Relaxed structures from a DFT study of these cases:
- F in place of one Si atom in the top plane of the Si/Ti-terminated Ti5Si3(0001) surface
- F in place of one Si atom 2.6 Å below the Si/Ti-terminated Ti5Si3(0001) surface
- F in place of one Si atom 5.1 Å below the Si/Ti-terminated Ti5Si3(0001) surface

They can include metastable forms, forms that only their symmetry keeps from distorting, and reference structures, such as a clean host or a free molecule. Many lattices were held, and may come from another functional. Learned potentials proposed many of the starting structures, and made any amorphous part.

A slab (1 F, 17 Si and 28 Ti atoms), relaxed in rev-vdW-DF2 with the first 16 atoms held:
46
Lattice="7.4436 0 0 -3.7218 6.4463 0 0 0 26.3" pbc="T T F"
Si 2.915 0 5.5
Ti 5.585 0 5.5
Ti 0.929 1.609 5.5
Si -1.458 2.524 5.5
Si 2.264 3.922 5.5
Ti -2.793 4.837 5.5
Ti 3.722 2.149 6.776
Ti 0 4.298 6.776
Ti 1.858 0 8.052
Si 4.529 0 8.052
Ti -0.929 1.609 8.052
Si 1.458 2.524 8.052
Si -2.264 3.922 8.052
Ti 2.793 4.837 8.052
Ti 3.722 2.149 9.328
Ti 0 4.298 9.328
Si 2.927 0 10.613
Ti 5.601 -0.001 10.594
Ti 0.925 1.597 10.604
Si -1.46 2.53 10.6
Si 2.26 3.915 10.6
Ti -2.798 4.85 10.615
Ti 3.725 2.154 11.879
Ti 0.002 4.29 11.877
Ti -0.918 1.598 13.142
Si 0.808 6.44 13.118
Si 1.463 2.529 13.153
Si -2.253 3.915 13.165
Ti 2.798 4.832 13.153
Ti -1.858 6.444 13.181
Ti 3.734 2.129 14.446
Ti 0.003 4.304 14.465
Ti 0.965 1.574 15.63
Ti 1.9 6.418 15.586
Si -1.433 2.535 15.709
Ti 4.594 4.914 15.655
Si 2.23 3.866 15.767
Si -0.736 6.429 15.82
Ti 3.864 2.246 17.096
Ti -0.232 4.216 17.295
Ti -0.637 1.202 17.907
Ti 2.872 4.887 18.048
Si 0.864 6.444 18.075
Si 1.554 2.535 18.163
Ti -1.813 6.356 18.179
F -1.497 4.608 19.007

A slab (1 F, 17 Si and 28 Ti atoms), relaxed in rev-vdW-DF2 with the first 16 atoms held:
46
Lattice="7.4436 0 0 -3.7218 6.4463 0 0 0 26.3" pbc="T T F"
Si 2.915 0 5.5
Ti 5.585 0 5.5
Ti 0.929 1.609 5.5
Si -1.458 2.524 5.5
Si 2.264 3.922 5.5
Ti -2.793 4.837 5.5
Ti 3.722 2.149 6.776
Ti 0 4.298 6.776
Ti 1.858 0 8.052
Si 4.529 0 8.052
Ti -0.929 1.609 8.052
Si 1.458 2.524 8.052
Si -2.264 3.922 8.052
Ti 2.793 4.837 8.052
Ti 3.722 2.149 9.328
Ti 0 4.298 9.328
Si 2.925 0.001 10.61
Ti 0.924 1.597 10.595
Si -1.46 2.529 10.596
Si 2.258 3.913 10.611
Ti -2.799 4.849 10.619
Ti 1.877 6.444 10.595
Ti 3.729 2.153 11.879
Ti -0.007 4.294 11.879
Ti -0.922 1.597 13.132
Si 1.462 2.524 13.131
Si 0.805 6.443 13.131
Si -2.261 3.916 13.181
Ti 2.794 4.833 13.171
Ti -1.861 6.443 13.171
Ti 3.716 2.137 14.451
Ti 0.013 4.297 14.451
Ti 0.949 1.556 15.617
Ti 1.9 6.403 15.617
Si -1.448 2.507 15.673
Ti -2.817 4.88 15.734
Si 2.231 3.858 15.787
Si -0.735 6.443 15.786
Ti 3.887 2.257 17.132
Ti -0.176 4.209 17.132
Ti -0.715 1.238 17.876
Ti 1.848 0.013 18.109
Si 1.533 2.572 18.098
Ti 2.787 4.852 18.109
Si 0.728 6.404 18.099
F -3.538 6.128 19.245

A slab (1 F, 17 Si and 28 Ti atoms), relaxed in rev-vdW-DF2 with the first 16 atoms held:
46
Lattice="7.4436 0 0 -3.7218 6.4463 0 0 0 26.3" pbc="T T F"
Si 2.915 0 5.5
Ti 5.585 0 5.5
Ti 0.929 1.609 5.5
Si -1.458 2.524 5.5
Si 2.264 3.922 5.5
Ti -2.793 4.837 5.5
Ti 3.722 2.149 6.776
Ti 0 4.298 6.776
Ti 1.858 0 8.052
Si 4.529 0 8.052
Ti -0.929 1.609 8.052
Si 1.458 2.524 8.052
Si -2.264 3.922 8.052
Ti 2.793 4.837 8.052
Ti 3.722 2.149 9.328
Ti 0 4.298 9.328
Si 2.917 0 10.592
Ti 5.589 0 10.602
Ti 0.922 1.6 10.601
Si -1.462 2.532 10.6
Si 2.26 3.914 10.6
Ti 4.644 4.846 10.601
Ti 3.723 2.142 11.888
Ti 0.002 4.304 11.888
Ti 1.813 0 13.087
Si 4.553 0 13.144
Ti -0.904 1.608 13.138
Ti 2.818 4.838 13.139
Si 1.472 2.549 13.16
Si -2.249 3.897 13.16
Ti 3.752 2.08 14.446
Ti 0.03 4.366 14.445
F 2.073 0 15.362
Ti 5.714 0 15.625
Ti 0.889 1.654 15.623
Si -1.439 2.59 15.65
Ti 4.611 4.791 15.624
Si 2.282 3.856 15.651
Ti 3.894 2.259 17.171
Ti 0.171 4.187 17.171
Ti 2.138 0 17.629
Ti -0.769 1.568 17.989
Ti 2.952 4.877 17.989
Si 4.692 -0.001 18.131
Si 1.608 2.399 18.222
Si -2.114 4.047 18.224

A slab (1 F, 17 Si and 28 Ti atoms), relaxed in rev-vdW-DF2 with the first 16 atoms held:
46
Lattice="7.4436 0 0 -3.7218 6.4463 0 0 0 26.3" pbc="T T F"
Si 2.915 0 5.5
Ti 5.585 0 5.5
Ti 0.929 1.609 5.5
Si -1.458 2.524 5.5
Si 2.264 3.922 5.5
Ti -2.793 4.837 5.5
Ti 3.722 2.149 6.776
Ti 0 4.298 6.776
Ti 1.858 0 8.052
Si 4.529 0 8.052
Ti -0.929 1.609 8.052
Si 1.458 2.524 8.052
Si -2.264 3.922 8.052
Ti 2.793 4.837 8.052
Ti 3.722 2.149 9.328
Ti 0 4.298 9.328
Ti -2.822 4.888 10.521
Si 2.947 0.001 10.615
Ti 0.942 1.577 10.579
Si -1.435 2.486 10.568
Si 2.248 3.895 10.615
Ti 1.886 6.419 10.579
Ti 3.799 2.157 11.866
Ti -0.046 4.235 11.866
F -2.65 4.593 12.625
Ti 1.855 0.01 13.134
Ti -0.854 1.48 13.114
Si 1.518 2.53 13.113
Ti 2.787 4.845 13.134
Si 0.773 6.397 13.113
Ti 3.764 2.086 14.41
Ti 0.034 4.23 14.411
Ti 0.957 1.521 15.65
Si -1.434 2.484 15.609
Si 2.292 3.838 15.639
Si -0.747 6.381 15.639
Ti 1.928 6.379 15.65
Ti -2.77 4.798 15.81
Ti 3.774 2.105 17.117
Ti 0.012 4.231 17.117
Ti -0.905 1.568 18.015
Ti 2.817 4.734 18.051
Ti -1.786 6.375 18.051
Si 1.473 2.426 18.228
Si 0.886 6.384 18.228
Si -2.244 3.888 18.339

A slab (1 F, 17 Si and 28 Ti atoms), relaxed in rev-vdW-DF2 with the first 16 atoms held:
46
Lattice="7.4436 0 0 -3.7218 6.4463 0 0 0 26.3" pbc="T T F"
Si 2.915 0 5.5
Ti 5.585 0 5.5
Ti 0.929 1.609 5.5
Si -1.458 2.524 5.5
Si 2.264 3.922 5.5
Ti -2.793 4.837 5.5
Ti 3.722 2.149 6.776
Ti 0 4.298 6.776
Ti 1.858 0 8.052
Si 4.529 0 8.052
Ti -0.929 1.609 8.052
Si 1.458 2.524 8.052
Si -2.264 3.922 8.052
Ti 2.793 4.837 8.052
Ti 3.722 2.149 9.328
Ti 0 4.298 9.328
Ti -2.801 4.852 10.496
Si 2.916 0.001 10.636
Ti 0.922 1.595 10.596
Si -1.459 2.526 10.621
Si 2.263 3.921 10.636
Ti 1.879 6.446 10.596
Ti 3.747 2.159 11.85
Ti -0.022 4.281 11.85
Si 4.455 0.013 13.136
Ti -0.891 1.542 13.148
Si 1.482 2.594 13.136
Ti 1.821 0.08 13.164
Ti 2.741 4.909 13.164
F -2.693 4.664 13.604
Ti 3.749 2.203 14.394
Ti -0.062 4.301 14.393
Ti 5.585 0.026 15.663
Si 2.935 0.054 15.655
Ti 0.906 1.622 15.663
Si 5.96 2.568 15.666
Si 2.206 3.931 15.655
Ti 4.582 4.955 15.741
Ti 3.704 2.218 17.1
Ti -0.052 4.346 17.1
Ti 6.474 1.679 18.042
Ti 1.876 0.052 18.062
Ti 2.737 4.847 18.062
Si 4.533 0.05 18.232
Si 1.411 2.545 18.233
Si 5.126 4.012 18.285
